Relaxed structures: amorphous Si71Al23B6 oxynitride with 60% N

A learned potential made each cell by melting and quenching, and DFT then relaxed it at 0 K.

A cell of the glass, with its volume free (Al10B2N36O24Si30), relaxed in r2SCAN+rVV10:
102
Lattice="10.5868 0 0 0 10.5868 0 0 0 10.5868" pbc="T T T"
Al 4.625 3.939 0.045
N 2.861 3.516 0.174
O 3.863 9.631 0.516
Si 2.096 2.106 0.628
O 0.471 2.532 0.79
Si 6.696 2.093 1.122
N 7.069 0.422 1.182
Si 5.84 6.473 1.203
O 5.364 4.927 1.279
Al 0.233 5.975 1.443
N 8.064 3.042 1.521
Si 0.732 8.816 1.599
N 7.521 6.301 1.655
Si 9.876 2.974 1.833
N 10.099 7.612 1.922
N 0.197 10.351 1.912
Si 8.072 4.722 1.986
O 1.878 5.909 2.005
O 2.852 1.507 2.062
N 9.772 4.67 2.125
O 4.981 7.486 2.103
Al 3.933 8.88 2.068
O 7.506 8.762 2.482
O 5.518 2.304 2.591
Si 8.504 7.473 2.571
N 2.132 8.332 2.681
Si 6.629 10.099 2.665
B 2.41 6.81 2.832
N 4.9 10.265 2.896
Si 4.126 1.179 3.033
Si 0.169 0.601 3.257
N 10.299 2.189 3.289
O 7.087 4.545 3.492
Si 5.773 3.525 3.717
O 4.483 4.448 3.758
N 2.955 6.624 4.159
N 8.481 6.811 4.218
O 7.115 10.487 4.243
Al 1.893 8.04 4.599
O 0.704 0.028 4.672
N 3.734 1.642 4.707
Al 10.42 3.168 4.848
Si 4.112 5.641 4.825
Si 7.246 5.802 4.769
N 6.197 2.809 5.181
O 1.684 2.921 5.16
N 5.683 6.322 5.301
B 2.474 1.824 5.457
O 0.312 7.59 5.49
O 9.039 2.476 5.627
N 0.308 4.806 5.573
Al 9.667 6.109 5.596
Si 6.857 10.195 5.807
Si 4.916 1.978 5.948
N 8.034 4.927 5.995
N 2.449 9.072 5.975
Si 7.69 3.179 6.118
N 3.39 4.835 6.161
Si 1.288 10.335 6.211
Si 1.731 4.311 6.26
O 5.544 0.536 6.409
O 8.15 0.161 6.597
N 2.04 1.154 6.659
N 6.018 8.938 6.662
Si 5.806 7.24 6.801
Si 0.304 8.009 7.113
N 0.02 9.736 7.235
Si 3.048 8.366 7.42
N 4.327 2.426 7.524
O 9.943 6.673 7.521
Si 3.828 4.094 7.647
N 4.303 7.202 7.604
N 7.115 3.078 7.671
Si 9.027 10.138 7.84
Al 7.506 4.844 7.9
N 6.904 6.606 7.943
Si 5.223 10.039 7.864
N 2.057 3.816 7.992
O 8.448 8.648 7.951
N 1.645 7.63 8.053
Al 2.51 1.888 8.265
N 3.62 9.673 8.407
Al 5.975 2.184 8.705
O 8.989 4.616 8.826
N 6.118 0.342 8.938
N 4.785 4.731 8.856
Si 7.633 7.725 9.027
Si 9.752 5.964 9.082
Si 4.496 6.391 9.14
O 8.723 0.226 9.316
Al 2.056 4.751 9.741
Si 1.674 7.288 9.739
N 2.259 1.002 9.879
N 3.037 6.354 9.947
O 8.799 6.989 9.866
Si 2.76 9.959 10.008
N 0.554 5.918 10.072
O 7.107 8.811 10.123
Si 7.263 10.415 10.096
O 5.65 6.887 10.204
N 5.791 2.589 10.45
N 1.435 8.778 10.524

A cell of the glass, with its volume free (Al9B3N36O24Si30), relaxed in r2SCAN+rVV10:
102
Lattice="10.4537 0 0 0 10.4537 0 0 0 10.4537" pbc="T T T"
Si 4.06 7.075 0.088
O 5.168 8.224 0.063
Si 6.612 8.874 0.096
O 1.285 5.378 0.161
O 7.555 7.41 0.243
B 1.466 8.057 0.15
Si 0.683 0.013 0.352
Si 3.115 1.801 0.449
N 7.29 2.284 0.411
Si 5.984 3.473 0.377
N 1.815 2.894 0.532
Si 8.857 2.031 1.157
O 3.9 6.46 1.64
N 1.263 7.62 1.57
N 6.767 9.662 1.563
N 9.833 3.354 1.749
Al 1.975 5.933 1.652
O 8.845 5.743 1.832
Si 8.026 7.109 1.842
O 3.6 1.549 1.939
N 5.297 4.11 1.868
O 0.553 10.077 1.958
Si 1.076 3.11 2.114
N 9.032 8.437 2.356
Si 5.142 5.678 2.599
Si 0.333 8.556 2.613
Si 8.137 9.897 2.575
N 8.558 1.109 2.662
B 5.904 9.569 2.701
Al 4.616 2.612 2.794
Si 9.044 4.434 2.764
N 1.924 4.479 2.794
N 6.612 6.789 2.86
O 4.673 9.183 2.918
O 5.957 1.619 3.088
O 1.023 1.97 3.254
O 7.713 3.644 3.301
Si 7.384 2.076 3.598
N 6.975 9.494 3.906
N 4.266 5.524 4.063
Si 2.907 4.409 4.171
O 9.746 4.95 4.156
O 3.63 2.877 4.349
Si 6.95 7.677 4.34
N 0.528 8.425 4.403
Al 0.165 1.187 4.591
Al 4.552 9.048 4.672
O 8.422 7.499 5.015
N 3.093 8.055 5.042
N 9.249 10.239 5.099
Si 7.574 0 5.304
O 4.659 0.178 5.289
N 7.293 1.657 5.268
N 1.784 0.408 5.363
Al 3.476 1.393 5.396
Si 3.611 6.463 5.397
N 5.677 7.644 5.406
Si 9.583 8.613 5.425
Si 1.824 9.057 5.4
N 9.907 2.531 5.637
Si 9.571 4.188 5.578
N 2.384 5.164 5.588
O 8.045 4.043 6.228
Si 8.327 2.403 6.423
O 7.054 9.733 6.636
N 10.33 4.992 6.889
Si 1.633 5.143 7.102
N 4.062 6.508 7.133
Si 5.52 7.408 7.084
Si 1.894 0.573 7.154
N 9.752 8.345 7.165
N 3.204 1.598 7.282
N 1.907 9.246 7.266
O 5.036 3.635 7.616
Si 10.139 6.712 7.628
N 1.359 6.723 7.662
O 4.91 8.857 7.74
Si 6.09 9.971 7.896
N 0.429 0.648 8.033
N 8.373 1.827 8.019
O 6.693 6.893 8.016
O 5.721 1.126 8.057
Al 2.777 7.762 8.061
Si 4.463 2.26 8.233
Si 0.359 9.346 8.188
B 9.767 4.625 8.32
Al 4.097 4.956 8.256
N 2.369 4.251 8.352
Si 9.891 1.841 8.818
N 9.183 5.844 8.769
N 10.313 3.496 9.026
Al 7.211 1.282 9.329
Al 7.469 6.05 9.333
N 7.008 9.877 9.302
O 4.5 5.806 9.695
Si 1.394 4.024 9.765
N 2.683 7.776 9.921
N 0.482 8.984 9.883
N 4.495 2.458 9.978
O 6.719 4.666 10.016
O 2.248 0.458 10.414
N 9.81 1.126 10.448

A cell of the glass, with its volume free (Al10B2N36O24Si30), relaxed in r2SCAN+rVV10:
102
Lattice="10.5428 0 0 0 10.5428 0 0 0 10.5428" pbc="T T T"
N 5.008 4.56 0.335
N 1.662 3.075 0.394
O 1.759 9.759 0.449
Al 4.811 2.65 0.782
Si 9.65 4.73 1.107
Si 7.681 6.904 1.096
O 6.251 1.839 1.178
N 4.233 8.915 1.166
Si 9.987 1.498 1.392
O 8.196 5.372 1.367
N 8.871 8.053 1.443
Al 2.102 6.213 1.514
Si 2.626 9.272 1.719
N 9.506 3.109 1.79
Si 5.237 5.489 1.758
N 6.167 6.945 1.915
Si 1.993 2.75 2.005
O 8.806 0.47 2.074
N 0.225 5.774 2.087
O 1.683 7.888 2.063
N 3.575 2.143 2.181
O 0.879 1.433 2.291
O 3.662 5.825 2.25
Al 7.03 0.983 2.375
Al 10.408 7.638 2.424
Si 5.488 8.476 2.396
Si 8.468 9.314 2.506
N 6.783 9.655 2.626
O 5.495 4.39 2.961
N 1.808 3.997 3.176
N 2.558 10.212 3.176
Si 9.083 3.024 3.471
Al 3.645 4.446 3.542
N 9.716 8.899 3.64
Si 0.511 5.037 3.689
Si 3.696 1.358 3.751
N 7.505 2.304 3.772
N 4.548 8.167 3.79
Al 0.923 0.842 4.05
O 9.842 1.729 4.221
N 9.535 4.454 4.288
Si 3.442 9.348 4.397
Al 6.063 3.496 4.454
N 4.284 2.882 4.632
O 0.988 6.291 4.629
O 2.286 1.792 4.689
N 4.433 0.159 4.778
O 3.764 5.608 4.801
Si 4.179 7.113 5.101
Si 8.15 1.387 5.24
B 3.018 2.847 5.323
Si 9.985 9.401 5.253
O 0.74 10.325 5.364
N 2.783 8.219 5.545
O 8.67 10.404 5.604
N 6.647 4.679 5.716
O 6.59 1.375 5.8
Al 8.514 4.556 5.885
Si 1.398 7.213 5.972
O 2.39 3.736 6.086
Si 5.311 0.506 6.211
O 8.575 2.671 6.201
N 10.431 8.074 6.321
N 5.027 7.056 6.544
Si 5.755 5.565 6.904
O 5.915 9.787 7.031
N 2.187 6.354 7.239
N 4.383 1.393 7.297
Si 2.697 4.719 7.363
N 9.177 4.506 7.662
Al 3.675 7.666 7.73
Si 8.449 2.977 7.857
Si 9.74 8.242 7.897
N 7.996 8.414 7.867
N 4.419 4.64 7.961
O 6.892 5.819 8.016
Al 5.163 2.811 8.28
Si 6.868 9.568 8.325
O 9.536 1.921 8.373
O 6.919 2.902 8.358
Si 3.6 0.539 8.562
N 1.923 3.782 8.567
Si 7.837 6.921 8.648
B 9.688 5.295 8.72
N 9.57 6.724 8.66
N 3.616 9.383 8.718
N 10.331 9.649 8.713
O 7.735 0.296 8.844
N 1.944 0.93 8.88
Si 9.303 0.486 9.067
N 4.467 7.079 9.371
Si 2.384 2.43 9.511
N 4.09 2.033 9.69
Si 4.109 5.502 9.733
O 6.049 9.283 9.702
Si 0.969 10.402 9.749
Si 1.322 4.51 9.973
N 10.176 4.723 10.034
Si 4.564 8.645 9.972
O 7.255 6.968 10.12
N 2.416 5.721 10.351
N 10.208 0.765 10.49

A cell of the glass, with its volume free (Al9B3N34O23Si28), relaxed in r2SCAN+rVV10:
97
Lattice="10.1237 0 0 0 10.1237 0 0 0 10.1237" pbc="T T T"
Si 2.937 7.036 0.337
Si 9.964 3.7 0.419
Si 6.891 4.044 0.378
O 5.855 8.23 0.442
N 5.179 0.816 0.709
N 8.352 3.209 0.686
N 3.216 8.672 0.671
Si 9.45 9.01 0.675
N 8.725 7.475 0.835
O 8.389 0.058 0.924
N 3.224 3.746 0.903
Al 1.789 9.774 0.95
Si 4.786 9.336 1.085
Al 4.701 2.635 1.182
Al 8.155 1.604 1.672
N 2.105 6.293 1.681
O 5.987 3.843 1.84
N 0.708 3.738 1.963
Si 2.263 4.601 1.991
N 2.172 1.049 2.116
N 0.477 8.918 2.138
B 8.569 7.172 2.318
O 9.77 1.293 2.64
Si 1.032 2.2 2.641
Si 1.131 7.297 2.736
O 4.335 2.245 2.894
N 4.38 9.425 2.852
N 9.712 6.641 3.036
Si 3.584 0.795 3.058
O 4.788 6.803 3.243
N 7.419 7.602 3.233
N 7.332 2.048 3.266
Si 6.58 3.569 3.428
Si 9.942 9.909 3.426
O 2.649 4.351 3.589
N 7.339 5.079 3.614
Si 6.286 6.407 3.812
Si 3.907 8.076 3.84
N 2.217 7.625 4.094
N 8.413 9.679 4.142
O 1.23 2.436 4.292
Al 8.961 5.727 4.429
B 8.039 8.271 4.37
Al 3.753 3.077 4.469
Si 7.513 1.003 4.59
O 0.833 9.949 4.631
N 3.418 1.05 4.789
N 5.473 3.546 4.762
O 9.458 4.039 4.842
Al 1.217 4.163 4.921
O 6.13 0.408 5.172
Al 1.66 1.084 5.405
O 0.801 5.827 5.403
N 5.849 6.251 5.544
N 8.417 7.381 5.548
N 4.388 8.554 5.468
Si 4.631 0.117 5.623
Si 1.793 7.096 5.732
O 2.688 3.772 5.94
N 8.196 1.802 5.981
Si 5.899 4.526 6.048
Si 8.693 3.443 6.207
Si 4.737 7.223 6.522
N 3.178 6.442 6.559
N 7.497 4.561 6.683
Al 7.258 6.455 6.919
N 0.826 8.064 6.881
Si 9.267 8.099 6.871
O 4.357 0.67 7.111
O 8.498 9.46 7.149
N 1.502 1.297 7.182
O 10.02 3.435 7.168
Si 3.198 4.813 7.151
O 4.779 4.401 7.253
Si 8.023 0.858 7.45
Si 2.935 0.781 7.931
N 5.795 7.207 7.893
O 6.619 0.903 8.141
Si 0.367 2.162 8.113
O 8.665 7.022 8.122
O 2.786 9.303 8.219
O 9.106 1.435 8.475
N 2.229 4.573 8.528
Si 1.438 8.434 8.497
N 3.477 1.925 9.018
Al 5.346 1.493 9.107
B 1.261 5.569 9.052
N 1.782 6.917 9.167
Si 2.53 3.195 9.586
Si 5.74 6.899 9.592
N 0.885 2.62 9.679
O 5.783 3.141 9.715
N 10.045 5.211 9.658
Si 8.691 6.315 9.71
N 0.55 9.341 9.66
N 7.069 5.662 9.899
O 4.313 6.246 10.048

A cell of the glass, with its volume free (Al10B2N36O24Si30), relaxed in r2SCAN+rVV10:
102
Lattice="10.5535 0 0 0 10.5535 0 0 0 10.5535" pbc="T T T"
Si 9.63 0.591 0.453
Al 1.165 2.317 0.712
Si 0.976 6.294 0.687
N 2.726 1.296 0.886
Si 2.336 10.197 0.888
O 0.467 7.757 0.974
N 0.558 10.296 0.973
O 8.014 3.812 1.109
Si 4.465 8.025 1.208
N 5.799 9.16 1.191
N 10.412 5.172 1.326
N 4.198 3.789 1.404
O 5.265 1.251 1.842
Si 3.857 2.103 1.826
N 2.118 5.614 1.823
N 3.134 8.943 1.846
B 1.054 4.586 1.916
O 9.059 1.096 1.965
Si 8.878 4.866 1.989
Si 0.225 8.995 1.99
Si 3.73 5.244 2.227
N 4.734 6.637 2.346
N 8.022 6.275 2.427
Si 5.602 10.321 2.401
N 1.096 3.269 2.478
N 9.106 8.991 2.496
Si 8.614 10.55 3.031
Al 6.342 6.306 3.203
O 7.014 10.523 3.246
Si 8.518 7.612 3.324
O 3.36 1.92 3.395
N 9.202 4.113 3.543
N 1.062 9.2 3.454
Al 2.852 8.786 3.668
Si 0.239 3.557 3.874
O 3.759 4.705 3.857
N 4.663 10.008 3.905
O 6.969 7.922 3.99
N 6.448 4.749 4.366
Si 4.141 1.047 4.508
N 9.361 0.087 4.579
N 9.721 7.502 4.578
Si 10.435 9.216 4.655
Si 8.051 4.268 4.798
Si 4.997 4.031 4.898
Al 6.159 9.306 4.945
N 5.273 2.306 5.037
N 0.981 4.916 5.116
Al 2.831 5.669 5.133
N 2.651 7.488 5.085
N 0.182 2.52 5.245
O 8.025 2.489 5.338
Si 9.466 1.442 5.628
Si 10.147 6.146 5.557
O 3.228 0.582 5.731
O 6.772 0.152 5.806
Si 6.605 1.706 5.919
N 8.764 5.209 6.032
N 0.647 9.412 6.139
N 4.143 4.691 6.25
Si 0.846 3.629 6.371
Si 1.731 8.052 6.396
O 5.868 8.369 6.402
O 2.323 3.011 6.909
N 0.439 6.852 6.97
Al 2.84 1.275 7.221
O 8.447 8.346 7.212
N 9.636 1.169 7.288
O 6.633 2.158 7.453
Si 6.89 7.929 7.514
Si 0.185 10.446 7.52
Si 3.714 3.787 7.595
O 2.58 8.332 7.749
N 0.211 4.073 7.843
O 6.67 6.301 7.847
Al 8.192 5.278 7.868
O 4.233 2.173 7.965
Si 9.764 7.839 8.053
N 1.678 0.398 8.166
Si 0.298 5.658 8.447
Si 5.725 1.732 8.733
Al 9.68 2.663 8.682
N 0.092 9.12 8.698
N 9.367 6.401 8.845
Si 1.854 9.375 8.785
N 8.238 3.775 8.858
O 5.764 0.205 9.107
N 3.67 4.512 9.123
O 6.627 8.29 9.124
Al 5.8 6.703 9.528
N 1.499 5.918 9.626
B 2.308 4.666 9.719
N 5.901 2.768 10.013
O 2.768 9.455 10.052
N 10.25 1.915 10.221
Si 7.275 3.878 10.206
Al 6.707 9.745 10.197
O 4.375 7.301 10.312
O 1.816 3.642 10.362
Si 4.867 4.082 10.38
N 6.165 5.197 10.371
O 8.343 10.342 10.393

A cell of the glass, with its volume free (Al9B3N34O23Si28), relaxed in r2SCAN+rVV10:
97
Lattice="10.4947 0 0 0 10.4947 0 0 0 10.4947" pbc="T T T"
O 9.677 5.876 0.197
N 1.855 0.112 0.441
N 8.41 2.555 0.379
Si 0.148 10.194 0.456
O 1.75 5.938 0.657
Al 1.99 2.239 0.763
Si 6.958 3.401 0.765
O 7.697 7.487 0.884
N 7.129 5.123 0.983
Al 0.267 4.971 1.201
Al 3.739 6.637 1.211
O 10.357 8.715 1.215
N 0.531 3.209 1.277
N 9.809 0.621 1.527
Si 9.628 2.285 1.475
Al 1.101 7.499 1.516
O 2.766 8.191 1.558
N 3.335 2.661 1.909
Al 2.978 10.003 1.891
Si 6.972 6.524 1.978
N 6.241 2.615 2.163
O 5.338 7.028 2.187
O 7.355 9.564 2.266
N 4.71 0.05 2.386
Al 9.044 9.732 2.408
Si 4.713 1.815 2.536
N 0.412 6.263 2.744
N 8.83 2.773 2.875
O 3.307 5.962 2.863
O 1.896 0.258 3.055
Si 6.141 9.955 3.224
B 3.188 3.1 3.357
Si 7.326 2.24 3.499
N 7.88 6.679 3.451
Si 4.455 6.704 3.737
Si 9.51 6.383 3.883
O 6.651 0.835 4.034
Si 1.305 5.291 4.027
N 9.813 9.968 4.007
Si 0.708 0.423 4.093
N 4.256 2.441 4.087
N 2.191 3.876 4.075
Si 9.499 3.209 4.357
O 0.312 2.065 4.519
N 10.077 4.821 4.505
O 5.669 5.954 4.483
N 6.095 8.72 4.488
Si 6.845 7.139 4.801
N 3.784 7.726 4.943
N 8.006 2.738 5.07
N 9.857 7.561 5.103
Al 1.585 2.921 5.535
N 1.714 6.248 5.456
Si 10.155 9.276 5.54
N 1.186 10.288 5.627
Al 4.536 1.784 5.746
Si 4.869 8.962 5.747
B 2.823 7.107 5.787
N 4.078 10.469 5.79
Si 0.268 6.773 6.274
N 7.327 6.922 6.378
Si 2.575 0.268 6.516
N 2.794 2.12 6.718
Si 7.546 2.603 6.665
O 0.401 3.379 6.728
O 9.168 9.904 6.662
N 5.851 2.427 6.868
O 2.978 7.475 7.132
O 0.556 8.175 7.125
O 7.765 4.198 7.19
O 5.521 8.684 7.201
O 10.052 5.814 7.34
Si 7.226 5.7 7.517
N 8.419 1.683 7.892
Si 0.107 4.41 7.92
Al 7.085 8.201 7.866
O 5.606 5.176 7.979
Si 1.941 8.381 7.976
N 2.396 10.004 8.078
Si 8.953 0.024 8.166
Si 5.587 3.353 8.231
Si 2.584 3.142 8.281
N 1.686 4.706 8.557
O 7.823 9.527 8.733
N 4.062 3.768 8.775
N 7.616 6.608 8.863
O 9.563 3.836 8.983
B 4.517 5.153 8.958
Si 1.602 0.463 9.244
Si 8.336 2.774 9.229
O 1.687 7.532 9.335
N 10.381 10.477 9.251
N 1.969 2.081 9.375
N 6.641 3.22 9.514
Si 2.244 5.983 9.544
N 3.938 6.071 9.879
Si 8.12 6.228 10.398
